Relaxed structures: I41md NbP(001) on Fm-3m MgO(100)

4 cells of NbP(001) on 5 of MgO(100), with [100] along [01-3]; the film is strained by −0.8% and −0.8% in the plane and +0.8% along its normal. The learned potential PET-MAD placed the film on the substrate, for up to three pairs of terminations. DFT then relaxed up to 6 Å on each side of the interface, with the rest of the substrate held and the rest of the film rigid, and the same atoms of each slab alone.

The interface (45 Mg, 20 Nb, 45 O and 20 P atoms), relaxed in r2SCAN+rVV10:
130
Lattice="2.9591 5.9181 0 -5.9181 2.9591 0 0 0 44.8" pbc="T T F"
O -1.482 1.479 6.592
Mg -2.962 2.959 6.608
Mg -0.003 2.959 6.608
O -4.441 4.438 6.592
O -1.482 4.438 6.592
O 1.477 4.438 6.592
Mg -2.962 5.918 6.608
Mg -0.003 5.918 6.608
Mg 2.956 5.918 6.608
O -1.482 7.397 6.592
Mg -1.482 1.479 8.696
O -2.962 2.958 8.715
O -0.003 2.959 8.715
Mg -4.441 4.439 8.696
Mg -1.482 4.439 8.696
Mg 1.477 4.439 8.696
O -2.962 5.918 8.715
O -0.003 5.918 8.715
O 2.956 5.918 8.715
Mg -1.482 7.397 8.696
O -1.481 1.479 10.808
Mg -2.961 2.959 10.791
Mg -0.002 2.959 10.791
O -4.44 4.438 10.808
O -1.481 4.438 10.808
O 1.478 4.438 10.808
Mg -2.961 5.918 10.791
Mg -0.002 5.918 10.791
Mg 2.957 5.918 10.791
O -1.481 7.397 10.808
O 0 0 12.891
Mg -1.48 1.48 12.891
O -2.959 2.959 12.891
O 0 2.959 12.891
Mg -4.439 4.439 12.891
Mg -1.48 4.439 12.891
Mg 1.48 4.439 12.891
O -2.959 5.918 12.891
O 0 5.918 12.891
Mg -1.48 7.398 12.891
Mg 0 0 14.983
O -1.48 1.48 14.983
Mg -2.959 2.959 14.983
Mg 0 2.959 14.983
O -4.439 4.439 14.983
O -1.48 4.439 14.983
O 1.48 4.439 14.983
Mg -2.959 5.918 14.983
Mg 0 5.918 14.983
O -1.48 7.398 14.983
O 0 0 17.075
Mg -1.48 1.48 17.075
O -2.959 2.959 17.075
O 0 2.959 17.075
Mg -4.439 4.439 17.075
Mg -1.48 4.439 17.075
Mg 1.48 4.439 17.075
O -2.959 5.918 17.075
O 0 5.918 17.075
Mg -1.48 7.398 17.075
O -1.483 1.477 19.179
Mg -5.917 2.959 19.181
Mg -2.961 2.962 19.174
Mg -0.003 2.956 19.174
O -4.439 4.443 19.18
O -1.479 4.439 19.17
O 1.482 4.435 19.18
Mg -2.954 5.921 19.174
Mg 0.003 5.915 19.174
O -1.474 7.4 19.179
Mg -1.497 1.472 21.283
O -5.917 2.959 21.279
O -2.958 2.977 21.278
O -0.02 2.957 21.275
Mg -1.478 4.439 21.259
Mg 1.487 4.421 21.283
Mg -4.443 4.457 21.283
O -2.936 5.921 21.275
O 0.002 5.9 21.278
Mg -1.459 7.405 21.283
O -1.53 1.441 23.399
Mg -0.058 2.92 23.375
Mg -5.916 2.959 23.356
Mg -2.998 3.017 23.385
O -1.477 4.439 23.404
O 1.518 4.389 23.378
O -4.472 4.488 23.379
Mg 0.044 5.861 23.385
Mg -2.896 5.957 23.374
O -1.425 7.436 23.398
Nb -1.474 4.439 25.764
Nb -4.434 5.919 25.787
Nb -2.954 1.48 25.881
Nb -5.913 2.96 26.336
P -0.73 2.32 26.726
P -3.614 3.751 26.727
P 0.666 5.127 26.727
P -2.218 6.559 26.726
Nb -2.207 2.969 28.67
Nb -5.171 4.444 28.688
Nb -0.741 5.91 28.67
Nb -3.695 7.393 28.688
P -1.48 0.742 29.663
P -4.426 2.218 29.663
P -0.002 3.702 29.653
P -2.945 5.176 29.653
Nb -0.734 2.22 31.568
Nb -3.693 3.699 31.568
Nb 0.745 5.179 31.568
Nb -2.214 6.658 31.568
P -2.953 1.481 32.528
P -5.912 2.961 32.528
P -1.474 4.44 32.528
P -4.432 5.92 32.528
Nb -1.474 0.737 34.423
Nb -4.433 2.216 34.423
Nb 0.005 3.696 34.423
Nb -2.954 5.175 34.423
P -2.215 2.955 35.402
P -5.174 4.435 35.402
P -0.735 5.914 35.402
P -3.694 7.394 35.402
Nb -2.955 1.478 37.34
Nb -5.914 2.957 37.34
Nb -1.475 4.437 37.34
Nb -4.434 5.917 37.34
P -0.738 2.218 38.242
P -3.697 3.698 38.242
P 0.741 5.177 38.242
P -2.218 6.657 38.242

The strained slab of I41md NbP(001) alone (20 Nb and 20 P atoms), relaxed in r2SCAN+rVV10:
40
Lattice="2.9591 5.9181 0 -5.9181 2.9591 0 0 0 25.6" pbc="T T F"
Nb -2.945 1.479 6.611
Nb -5.903 2.958 6.611
Nb -1.465 4.436 6.611
Nb -4.426 5.917 6.611
P -0.726 2.217 7.438
P -3.684 3.698 7.438
P 0.754 5.178 7.436
P -2.205 6.656 7.436
Nb -2.205 2.957 9.361
Nb -5.164 4.437 9.361
Nb -0.726 5.916 9.36
Nb -3.685 7.396 9.36
P -1.466 0.738 10.331
P -4.425 2.217 10.331
P 0.014 3.697 10.331
P -2.945 5.177 10.331
Nb -0.726 2.218 12.235
Nb -3.685 3.697 12.235
Nb 0.754 5.177 12.235
Nb -2.205 6.656 12.235
P -2.945 1.48 13.195
P -5.904 2.959 13.195
P -1.465 4.439 13.195
P -4.424 5.918 13.195
Nb -1.466 0.735 15.09
Nb -4.425 2.215 15.09
Nb 0.014 3.694 15.09
Nb -2.945 5.173 15.09
P -2.206 2.953 16.069
P -5.166 4.433 16.069
P -0.727 5.912 16.069
P -3.686 7.392 16.069
Nb -2.946 1.476 18.008
Nb -5.905 2.955 18.008
Nb -1.467 4.435 18.008
Nb -4.426 5.915 18.008
P -0.73 2.216 18.909
P -3.689 3.696 18.909
P 0.75 5.176 18.909
P -2.209 6.655 18.909
